Relaxed structures: Cmc21 Ge2ON2(110) on P63/mmc WSe2(0001)

2 cells of Ge2ON2(110) on 6 of WSe2(0001), with [1-10] along [1-100]; the film is strained by +4.5% and −3.1% in the plane and −1.0% along its normal. The learned potential PET-MAD placed the film on the substrate, for up to three pairs of terminations. DFT then relaxed up to 6 Å on each side of the interface, with the rest of the substrate held and the rest of the film rigid, and the same atoms of each slab alone.

The interface (32 Ge, 32 N, 16 O, 48 Se and 24 W atoms), relaxed in r2SCAN+rVV10:
152
Lattice="0 5.7146 0 -9.8979 0 0 0 0 57.6" pbc="T T F"
Se -8.242 0.946 7.095
Se -4.942 0.946 7.095
Se -1.643 0.946 7.095
Se -9.892 3.803 7.095
Se -6.592 3.803 7.095
Se -3.293 3.803 7.095
W -9.894 1.898 8.759
W -6.595 1.898 8.759
W -3.296 1.898 8.759
W -8.245 4.755 8.759
W -4.945 4.755 8.759
W -1.646 4.755 8.759
Se -8.245 0.945 10.419
Se -4.945 0.945 10.419
Se -1.646 0.945 10.419
Se -9.894 3.803 10.419
Se -6.595 3.803 10.419
Se -3.296 3.803 10.419
Se -6.599 1.905 13.735
Se -3.299 1.905 13.735
Se 0 1.905 13.735
Se -8.248 4.762 13.735
Se -4.949 4.762 13.735
Se -1.65 4.762 13.735
W -8.248 0.952 15.401
W -4.949 0.952 15.401
W -1.65 0.952 15.401
W -6.599 3.81 15.401
W -3.299 3.81 15.401
W 0 3.81 15.401
Se -6.599 1.905 17.067
Se -3.299 1.905 17.067
Se 0 1.905 17.067
Se -8.248 4.762 17.067
Se -4.949 4.762 17.067
Se -1.65 4.762 17.067
Se -8.248 0.952 20.277
Se -4.949 0.952 20.277
Se -1.65 0.952 20.277
Se -6.599 3.81 20.277
Se -3.299 3.81 20.277
Se 0 3.81 20.277
W -6.599 1.905 21.943
W -3.299 1.905 21.943
W 0 1.905 21.943
W -8.248 4.762 21.943
W -4.949 4.762 21.943
W -1.65 4.762 21.943
Se -8.248 0.952 23.609
Se -4.949 0.952 23.609
Se -1.65 0.952 23.609
Se -6.599 3.81 23.609
Se -3.299 3.81 23.609
Se 0 3.81 23.609
Se -9.874 0.014 26.887
Se -6.596 0.024 26.897
Se -8.235 2.882 26.924
Se -4.96 2.866 26.857
Se -1.621 2.857 26.859
Se -3.291 5.693 26.851
W -3.298 1.895 28.487
W -4.938 4.762 28.537
W -1.636 4.765 28.53
W -9.896 1.903 28.56
W -6.57 1.923 28.568
W -8.238 4.802 28.575
Se -6.561 0.021 30.23
Se -3.286 0.005 30.19
Se -0.015 0.007 30.236
Se -1.686 2.843 30.154
Se -8.241 2.895 30.228
Se -4.888 2.858 30.193
N -6.049 3.656 32.757
N -1.063 3.672 32.838
Ge -7.734 3.316 33.001
O -8.398 1.705 33.205
O -3.416 1.709 33.214
Ge -2.703 3.298 33.219
N -8.564 4.609 33.976
N -3.653 4.597 34.013
Ge -5.449 4.381 34.281
Ge -0.432 4.421 34.342
Ge -7.855 0.522 34.427
Ge -2.918 0.498 34.453
N -6.081 0.362 34.723
N -1.14 0.376 34.75
O -5.746 3.256 35.642
O -0.764 3.286 35.692
N -8.562 1.158 35.982
N -3.614 1.182 35.985
Ge -5.39 1.559 35.953
Ge -0.429 1.575 35.967
Ge -7.854 0.846 37.637
Ge -2.905 0.846 37.637
N -6.083 1.206 37.607
N -1.134 1.206 37.611
O -8.222 4.878 38.023
O -3.273 4.878 38.023
N -8.56 2.044 38.839
N -3.611 2.044 38.839
Ge -5.38 1.852 39.166
Ge -0.431 1.852 39.166
Ge -7.855 3.683 39.267
Ge -2.906 3.683 39.267
N -6.086 3.49 39.595
N -1.137 3.49 39.595
O -5.749 0.656 40.408
O -0.8 0.656 40.408
N -8.563 4.319 40.826
N -3.614 4.319 40.826
Ge -5.38 4.689 40.797
Ge -0.431 4.689 40.797
N -6.089 4.375 42.449
N -1.14 4.375 42.449
Ge -7.854 4.003 42.478
Ge -2.905 4.003 42.478
O -8.222 2.321 42.864
O -3.273 2.321 42.864
N -8.56 5.202 43.68
N -3.611 5.202 43.68
Ge -5.38 5.01 44.007
Ge -0.431 5.01 44.007
Ge -7.855 1.126 44.108
Ge -2.906 1.126 44.108
N -6.086 0.933 44.436
N -1.137 0.933 44.436
O -5.749 3.813 45.249
O -0.8 3.813 45.249
Ge -5.38 2.131 45.638
Ge -0.431 2.131 45.638
N -8.563 1.761 45.667
N -3.614 1.761 45.667
Ge -7.861 1.418 47.316
Ge -2.912 1.418 47.316
N -6.089 1.794 47.287
N -1.14 1.794 47.287
O -8.235 5.443 47.651
O -3.286 5.443 47.651
N -8.562 2.627 48.525
N -3.613 2.627 48.525
Ge -5.386 2.469 48.824
Ge -0.437 2.469 48.824
Ge -7.891 4.296 48.995
Ge -2.942 4.296 48.995
N -6.105 4.095 49.248
N -1.156 4.095 49.248
O -5.888 1.266 50.062
O -0.939 1.266 50.062
Ge -5.186 5.391 50.075
Ge -0.238 5.391 50.075
N -8.52 5.013 50.521
N -3.571 5.013 50.521

The strained slab of Cmc21 Ge2ON2(110) alone (32 Ge, 32 N and 16 O atoms), relaxed in r2SCAN+rVV10:
80
Lattice="0 5.7146 0 -9.8979 0 0 0 0 32" pbc="T T F"
N -6.031 3.654 7.114
N -1.082 3.654 7.114
O -8.379 1.706 7.586
O -3.43 1.706 7.586
Ge -7.652 3.284 7.561
Ge -2.702 3.284 7.561
N -8.579 4.591 8.379
N -3.63 4.591 8.379
Ge -5.414 4.389 8.636
Ge -0.465 4.389 8.636
Ge -7.859 0.499 8.81
Ge -2.91 0.499 8.81
N -6.085 0.347 9.102
N -1.136 0.347 9.103
O -5.756 3.246 9.983
O -0.807 3.246 9.983
N -8.56 1.175 10.348
N -3.611 1.175 10.348
Ge -5.384 1.554 10.316
Ge -0.435 1.554 10.316
Ge -7.852 0.847 11.999
Ge -2.903 0.847 11.999
N -6.082 1.209 11.97
N -1.133 1.209 11.97
O -8.22 4.879 12.385
O -3.271 4.879 12.385
N -8.559 2.045 13.201
N -3.61 2.045 13.201
Ge -5.378 1.853 13.528
Ge -0.429 1.853 13.528
Ge -7.853 3.684 13.629
Ge -2.904 3.684 13.629
N -6.085 3.491 13.957
N -1.136 3.491 13.957
O -5.747 0.657 14.77
O -0.798 0.657 14.77
N -8.561 4.319 15.188
N -3.612 4.319 15.188
Ge -5.378 4.689 15.159
Ge -0.429 4.689 15.159
Ge -7.852 4.004 16.84
Ge -2.903 4.004 16.84
N -6.087 4.375 16.811
N -1.138 4.375 16.811
O -8.22 2.321 17.226
O -3.271 2.321 17.226
N -8.559 5.202 18.042
N -3.61 5.202 18.042
Ge -5.378 5.011 18.369
Ge -0.429 5.011 18.369
Ge -7.853 1.127 18.47
Ge -2.904 1.127 18.47
N -6.085 0.934 18.798
N -1.136 0.934 18.798
O -5.747 3.814 19.611
O -0.798 3.814 19.611
N -8.561 1.762 20.029
N -3.612 1.762 20.029
Ge -5.378 2.132 20
Ge -0.429 2.132 20
N -6.087 1.795 21.649
N -1.138 1.795 21.649
Ge -7.859 1.419 21.678
Ge -2.91 1.419 21.678
O -8.233 5.444 22.013
O -3.284 5.444 22.013
N -8.56 2.628 22.887
N -3.611 2.628 22.887
Ge -5.385 2.47 23.186
Ge -0.436 2.47 23.186
Ge -7.889 4.297 23.357
Ge -2.94 4.297 23.357
N -6.104 4.095 23.61
N -1.155 4.095 23.61
O -5.886 1.266 24.424
O -0.937 1.266 24.424
Ge -5.185 5.391 24.437
Ge -0.236 5.391 24.437
N -8.518 5.014 24.883
N -3.569 5.014 24.883
